Relaxed point defects in ZrY5Al3Si6 (Cmmm)

Each is one defect in a periodic cell, named by the atoms that it adds and removes. Nearby atoms may have rearranged, and its site needn't be the most stable one. Unless it was free, the lattice is the bulk crystal's, which may come from another functional.

One Y vacancy (Al12Si24Y19Zr4), relaxed in r2SCAN:
59
Lattice="9.5544 0 0 0 9.7135 0 0 0 12.7281" pbc="T T T"
Y 4.754 1.731 0.01
Y 0.009 3.108 0.003
Zr 6.448 4.857 0
Y 0.009 6.605 0.003
Y 4.754 7.982 0.01
Si 5.94 0 2.049
Si 0.03 1.161 2.049
Al 2.386 2.428 2.034
Al 7.174 2.403 2.001
Si 4.79 3.678 2.032
Si 1.228 4.857 2.025
Si 8.376 4.857 2.045
Si 4.79 6.035 2.032
Al 2.386 7.285 2.034
Al 7.174 7.311 2.001
Si 0.03 8.552 2.049
Si 3.466 0 2.106
Y 7.924 0 4.191
Y 4.698 1.715 4.177
Y 0.05 3.107 4.182
Y 3.093 4.857 4.198
Y 6.489 4.857 4.197
Y 0.05 6.606 4.182
Y 4.698 7.998 4.177
Si 3.52 0 6.307
Al 2.378 2.414 6.323
Al 2.378 7.299 6.323
Si 5.915 0 6.353
Si 0.013 1.186 6.35
Al 7.174 2.404 6.356
Si 4.791 3.661 6.367
Si 1.203 4.857 6.376
Si 8.399 4.857 6.357
Si 4.791 6.053 6.367
Al 7.174 7.309 6.356
Si 0.013 8.528 6.35
Y 7.849 0 8.529
Y 4.763 1.73 8.543
Y 0.002 3.118 8.543
Y 3.088 4.857 8.542
Y 6.485 4.857 8.535
Y 0.002 6.596 8.543
Y 4.763 7.983 8.543
Y 1.683 0 8.583
Si 3.575 0 10.69
Si 5.974 0 10.692
Si 9.532 1.181 10.69
Al 2.385 2.431 10.734
Al 7.163 2.432 10.736
Si 4.79 3.675 10.698
Si 1.207 4.857 10.694
Si 8.357 4.857 10.695
Si 4.79 6.038 10.698
Al 2.385 7.282 10.734
Al 7.163 7.281 10.736
Si 9.532 8.533 10.69
Zr 1.647 0 12.658
Zr 7.883 0 12.718
Zr 3.128 4.857 12.725

One Zr vacancy (Al12Si24Y20Zr3), relaxed in r2SCAN:
59
Lattice="9.5544 0 0 0 9.7135 0 0 0 12.7281" pbc="T T T"
Zr 7.924 0 0
Y 4.741 1.725 0
Y 0.031 3.109 0
Zr 3.107 4.857 0
Zr 6.454 4.857 0
Y 0.031 6.604 0
Y 4.741 7.988 0
Si 3.529 0 2.01
Si 5.966 0 2.045
Si 9.552 1.171 2.037
Al 2.389 2.431 2.012
Al 7.171 2.408 2.013
Si 4.792 3.68 2.042
Si 8.372 4.857 2.034
Si 4.792 6.034 2.042
Al 2.389 7.282 2.012
Al 7.171 7.305 2.013
Si 9.552 8.542 2.037
Si 1.22 4.857 2.06
Y 7.854 0 4.21
Y 4.773 1.73 4.187
Y 0.003 3.118 4.187
Y 3.093 4.857 4.202
Y 6.491 4.857 4.204
Y 0.003 6.596 4.187
Y 4.773 7.984 4.187
Y 1.692 0 4.253
Si 3.592 0 6.364
Si 5.95 0 6.364
Si 9.55 1.199 6.364
Al 2.39 2.427 6.364
Al 7.17 2.433 6.364
Si 4.791 3.661 6.364
Si 1.192 4.857 6.364
Si 8.386 4.857 6.364
Si 4.791 6.053 6.364
Al 2.39 7.286 6.364
Al 7.17 7.281 6.364
Si 9.55 8.515 6.364
Y 1.692 0 8.476
Y 7.854 0 8.518
Y 4.773 1.73 8.541
Y 0.003 3.118 8.541
Y 3.093 4.857 8.526
Y 6.491 4.857 8.524
Y 0.003 6.596 8.541
Y 4.773 7.984 8.541
Si 3.529 0 10.718
Si 5.966 0 10.683
Si 9.552 1.171 10.692
Al 2.389 2.431 10.716
Al 7.171 2.408 10.715
Si 4.792 3.68 10.687
Si 1.22 4.857 10.668
Si 8.372 4.857 10.695
Si 4.792 6.034 10.687
Al 2.389 7.282 10.716
Al 7.171 7.305 10.715
Si 9.552 8.542 10.692

One Al vacancy (Al11Si24Y20Zr4), relaxed in r2SCAN:
59
Lattice="9.5544 0 0 0 9.7135 0 0 0 12.7281" pbc="T T T"
Y 4.73 1.74 0.033
Y 0.047 3.116 0.033
Zr 3.131 4.888 0
Zr 1.646 9.682 0
Si 0.007 1.174 2.031
Al 7.166 2.428 1.987
Si 4.77 3.683 2.031
Si 1.218 4.883 2.042
Si 8.375 4.876 2.037
Si 4.802 6.021 2.035
Al 2.389 7.285 2.008
Al 7.166 7.285 1.994
Si 9.53 8.55 2.035
Si 3.559 9.687 2.042
Si 5.957 9.694 2.037
Y 1.687 0.001 4.189
Y 7.84 0.012 4.2
Y 4.786 1.723 4.186
Y 9.545 3.134 4.186
Y 6.491 4.845 4.2
Y 3.09 4.856 4.189
Y 0.005 6.607 4.193
Y 4.772 7.963 4.193
Al 2.389 2.428 6.264
Si 9.537 1.203 6.364
Al 7.166 2.428 6.367
Si 4.794 3.654 6.364
Si 1.188 4.873 6.364
Si 8.379 4.862 6.371
Si 4.784 6.045 6.371
Al 2.389 7.285 6.361
Al 7.166 7.285 6.368
Si 9.547 8.525 6.371
Si 3.589 9.697 6.364
Si 5.952 9.708 6.371
Y 1.689 0.017 8.53
Y 7.848 0.01 8.539
Y 4.761 1.731 8.544
Y 0.017 3.126 8.544
Y 3.088 4.839 8.53
Y 6.484 4.847 8.539
Y 0.004 6.596 8.546
Y 4.773 7.974 8.546
Si 5.963 0.006 10.697
Si 9.541 1.188 10.703
Si 4.79 3.669 10.703
Si 1.216 4.869 10.695
Si 8.369 4.851 10.697
Si 4.788 6.026 10.689
Al 2.389 7.285 10.728
Al 7.166 7.285 10.734
Si 9.543 8.544 10.689
Si 3.561 9.701 10.695
Al 2.389 2.428 10.796
Al 7.166 2.428 10.762
Zr 7.863 0.01 12.723
Zr 6.469 4.847 12.723
Y 0.007 6.615 12.722
Y 4.771 7.955 12.722

One Si vacancy (Al12Si23Y20Zr4), relaxed in r2SCAN:
59
Lattice="9.5544 0 0 0 9.7135 0 0 0 12.7281" pbc="T T T"
Y 0 6.596 0.011
Y 0 3.02 0.109
Al 2.383 2.407 2.009
Al 7.172 2.407 2.009
Si 4.777 3.656 2.042
Si 1.206 4.87 2.036
Si 8.349 4.87 2.036
Si 4.777 6.021 2.03
Al 2.338 7.315 1.988
Al 7.216 7.315 1.988
Si 0 8.703 1.999
Si 3.572 9.68 2.031
Si 5.982 9.68 2.031
Y 1.696 0.035 4.175
Y 7.859 0.035 4.175
Y 4.777 1.724 4.196
Y 0 3.135 4.167
Y 3.083 4.859 4.2
Y 6.472 4.859 4.2
Y 0 6.613 4.155
Y 4.777 7.979 4.178
Si 0 1.212 6.328
Al 2.39 2.432 6.354
Al 7.165 2.432 6.354
Si 4.777 3.657 6.369
Si 1.18 4.865 6.357
Si 8.375 4.865 6.357
Si 4.777 6.051 6.368
Al 2.377 7.29 6.357
Al 7.177 7.29 6.357
Si 0 8.523 6.351
Si 3.594 9.699 6.357
Si 5.96 9.699 6.357
Y 1.69 0.006 8.524
Y 7.864 0.006 8.524
Y 4.777 1.726 8.541
Y 0 3.119 8.536
Y 3.075 4.849 8.539
Y 6.48 4.849 8.539
Y 0 6.582 8.549
Y 4.777 7.972 8.542
Si 0 1.179 10.721
Al 2.387 2.421 10.747
Al 7.167 2.421 10.747
Si 4.777 3.666 10.692
Si 1.196 4.827 10.721
Si 8.358 4.827 10.721
Si 4.777 6.025 10.69
Al 2.38 7.277 10.745
Al 7.174 7.277 10.745
Si 0 8.531 10.695
Si 3.572 9.7 10.685
Si 5.982 9.7 10.685
Zr 1.683 0.011 12.723
Zr 7.872 0.011 12.723
Y 4.777 1.729 12.72
Zr 3.118 4.85 12.725
Zr 6.436 4.85 12.725
Y 4.777 7.965 12.724
